Relaxed structures: P63/mmc Ti(0001) on Pnna GeAsSe(001)

14 cells of Ti(0001) on 2 of GeAsSe(001), with [1-100] along [100]; the film is strained by +0.3% and −0.7% in the plane and +0.1% along its normal. The learned potential PET-MAD placed the film on the substrate, for up to three pairs of terminations. DFT then relaxed up to 6 Å on each side of the interface, with the rest of the substrate held and the rest of the film rigid, and the same atoms of each slab alone.

The interface (As32Ge32Se32Ti70), relaxed in r2SCAN+rVV10:
166
Lattice="5.0911 0 0 0 20.3777 0 0 0 46.08" pbc="T T F"
Se 4.739 1.583 6.856
Se 2.9 8.609 6.853
Se 4.739 11.772 6.856
Se 2.9 18.798 6.853
As 2.148 4.232 7.131
As 0.402 5.965 7.13
As 2.148 14.42 7.131
As 0.402 16.154 7.13
Ge 3.823 0 8.338
Ge 3.823 10.189 8.338
Ge 1.03 2.556 8.53
Ge 1.521 7.64 8.531
Ge 1.03 12.745 8.53
Ge 1.521 17.829 8.531
Ge 3.821 5.096 8.734
Ge 3.821 15.285 8.734
As 2.145 0.879 9.93
As 0.406 9.315 9.935
As 2.145 11.068 9.93
As 0.406 19.503 9.935
Se 4.718 3.491 10.209
Se 2.925 6.698 10.209
Se 4.718 13.68 10.209
Se 2.925 16.887 10.209
Se 2.181 3.502 12.832
Se 0.365 6.687 12.832
Se 2.181 13.691 12.832
Se 0.365 16.875 12.832
As 4.691 0.873 13.068
As 2.945 9.316 13.068
As 4.691 11.062 13.068
As 2.945 19.505 13.068
Ge 1.273 5.094 14.318
Ge 1.273 15.283 14.318
Ge 3.595 2.547 14.494
Ge 4.041 7.642 14.494
Ge 3.595 12.736 14.494
Ge 4.041 17.831 14.494
Ge 1.273 0 14.669
Ge 1.273 10.189 14.669
As 4.691 4.222 15.92
As 2.945 5.967 15.92
As 4.691 14.411 15.92
As 2.945 16.156 15.92
Se 2.181 1.592 16.155
Se 0.365 8.597 16.155
Se 2.181 11.781 16.155
Se 0.365 18.785 16.155
Se 4.726 1.592 18.754
Se 2.91 8.597 18.754
Se 4.726 11.781 18.754
Se 2.91 18.785 18.754
As 2.146 4.222 18.989
As 0.4 5.967 18.989
As 2.146 14.411 18.989
As 0.4 16.156 18.989
Ge 3.818 0 20.24
Ge 3.818 10.189 20.24
Ge 1.05 2.547 20.416
Ge 1.496 7.642 20.416
Ge 1.05 12.736 20.416
Ge 1.496 17.831 20.416
Ge 3.818 5.094 20.591
Ge 3.818 15.283 20.591
As 2.146 0.873 21.842
As 0.4 9.316 21.842
As 2.146 11.062 21.842
As 0.4 19.505 21.842
Se 4.726 3.502 22.077
Se 2.91 6.687 22.077
Se 4.726 13.691 22.077
Se 2.91 16.875 22.077
As 4.48 0.76 24.436
As 4.755 11.2 24.603
Se 2.44 14.397 24.74
As 3.052 9.426 24.801
Se 1.926 3.252 24.909
Se 0.233 6.445 24.991
As 2.799 19.486 25.04
Se 0.112 17.087 25.376
Ge 4.101 2.732 25.948
Ge 3.349 12.623 26.037
Ge 1.236 0.735 26.082
Ge 1.524 10.806 26.257
Ge 4.003 7.815 26.425
Ge 1.418 5.024 26.522
Ge 1.088 15.246 26.521
Ge 3.725 18.182 26.951
As 4.858 13.524 27.933
As 2.897 6.32 28.07
Se 0.6 8.677 28.138
Se 3.138 1.555 28.222
Se 0.395 19.65 28.183
Se 3.256 10.726 28.42
As 2.565 15.981 28.389
As 0.338 4.011 28.46
Ti 4.18 17.705 29.64
Ti 1.524 13.453 29.923
Ti 1.374 1.746 30.003
Ti 4.038 0.14 30.126
Ti 3.923 3.058 30.129
Ti 4.249 5.923 30.073
Ti 1.652 7.453 30.08
Ti 4.049 8.962 30.093
Ti 1.423 10.423 30.068
Ti 4.101 14.824 30.102
Ti 1.734 18.952 30.095
Ti 4.165 12.047 30.25
Ti 1.667 4.71 30.398
Ti 1.413 16.266 30.522
Ti 2.317 0.27 32.307
Ti 5.005 7.475 32.297
Ti 2.315 11.864 32.286
Ti 5.039 19.029 32.264
Ti 4.98 1.68 32.359
Ti 2.388 3.034 32.401
Ti 4.87 4.55 32.404
Ti 2.48 6.134 32.437
Ti 2.393 9.002 32.357
Ti 4.954 10.386 32.382
Ti 5.058 13.439 32.395
Ti 2.489 14.638 32.418
Ti 2.533 17.805 32.413
Ti 4.78 16.247 32.465
Ti 4.078 0.231 34.691
Ti 1.532 1.687 34.691
Ti 4.078 3.143 34.691
Ti 1.532 4.598 34.691
Ti 4.078 6.054 34.691
Ti 1.532 7.509 34.691
Ti 4.078 8.965 34.691
Ti 1.532 10.42 34.691
Ti 4.078 11.876 34.691
Ti 1.532 13.331 34.691
Ti 4.078 14.787 34.691
Ti 1.532 16.242 34.691
Ti 4.078 17.698 34.691
Ti 1.532 19.154 34.691
Ti 2.404 0.228 37.049
Ti 4.95 1.683 37.049
Ti 2.404 3.139 37.049
Ti 4.95 4.595 37.049
Ti 2.404 6.05 37.049
Ti 4.95 7.506 37.049
Ti 2.404 8.961 37.049
Ti 4.95 10.417 37.049
Ti 2.404 11.872 37.049
Ti 4.95 13.328 37.049
Ti 2.404 14.783 37.049
Ti 4.95 16.239 37.049
Ti 2.404 17.695 37.049
Ti 4.95 19.15 37.049
Ti 4.082 0.226 39.224
Ti 1.537 1.682 39.224
Ti 4.082 3.137 39.224
Ti 1.537 4.593 39.224
Ti 4.082 6.048 39.224
Ti 1.537 7.504 39.224
Ti 4.082 8.96 39.224
Ti 1.537 10.415 39.224
Ti 4.082 11.871 39.224
Ti 1.537 13.326 39.224
Ti 4.082 14.782 39.224
Ti 1.537 16.237 39.224
Ti 4.082 17.693 39.224
Ti 1.537 19.148 39.224

The strained slab of P63/mmc Ti(0001) alone (Ti70), relaxed in r2SCAN+rVV10:
70
Lattice="5.0911 0 0 0 20.3777 0 0 0 22.4" pbc="T T F"
Ti 4.067 0.272 6.692
Ti 1.522 1.727 6.688
Ti 4.067 3.183 6.689
Ti 1.523 4.638 6.691
Ti 4.067 6.093 6.687
Ti 1.522 7.55 6.695
Ti 4.065 9.003 6.689
Ti 1.523 10.46 6.687
Ti 4.067 11.915 6.69
Ti 1.52 13.371 6.689
Ti 4.064 14.826 6.691
Ti 1.519 16.283 6.692
Ti 4.065 17.739 6.689
Ti 1.521 19.194 6.688
Ti 2.388 0.272 8.843
Ti 4.937 1.729 8.843
Ti 2.392 3.181 8.843
Ti 4.936 4.64 8.842
Ti 2.392 6.093 8.844
Ti 4.933 7.548 8.843
Ti 2.39 9.008 8.845
Ti 4.937 10.459 8.841
Ti 2.389 11.917 8.842
Ti 4.936 13.372 8.843
Ti 2.388 14.826 8.844
Ti 4.933 16.283 8.844
Ti 2.39 17.739 8.843
Ti 4.936 19.192 8.843
Ti 4.06 0.272 11.203
Ti 1.515 1.727 11.203
Ti 4.06 3.183 11.203
Ti 1.515 4.638 11.203
Ti 4.06 6.094 11.203
Ti 1.515 7.55 11.203
Ti 4.06 9.005 11.203
Ti 1.515 10.461 11.203
Ti 4.06 11.916 11.203
Ti 1.515 13.372 11.203
Ti 4.06 14.827 11.203
Ti 1.515 16.283 11.203
Ti 4.06 17.738 11.203
Ti 1.515 19.194 11.203
Ti 2.386 0.268 13.561
Ti 4.932 1.724 13.561
Ti 2.386 3.179 13.561
Ti 4.932 4.635 13.561
Ti 2.386 6.091 13.561
Ti 4.932 7.546 13.561
Ti 2.386 9.002 13.561
Ti 4.932 10.457 13.561
Ti 2.386 11.913 13.561
Ti 4.932 13.368 13.561
Ti 2.386 14.824 13.561
Ti 4.932 16.279 13.561
Ti 2.386 17.735 13.561
Ti 4.932 19.191 13.561
Ti 4.064 0.267 15.735
Ti 1.519 1.722 15.735
Ti 4.064 3.178 15.735
Ti 1.519 4.633 15.735
Ti 4.064 6.089 15.735
Ti 1.519 7.545 15.735
Ti 4.064 9 15.735
Ti 1.519 10.456 15.735
Ti 4.064 11.911 15.735
Ti 1.519 13.367 15.735
Ti 4.064 14.822 15.735
Ti 1.519 16.278 15.735
Ti 4.064 17.733 15.735
Ti 1.519 19.189 15.735
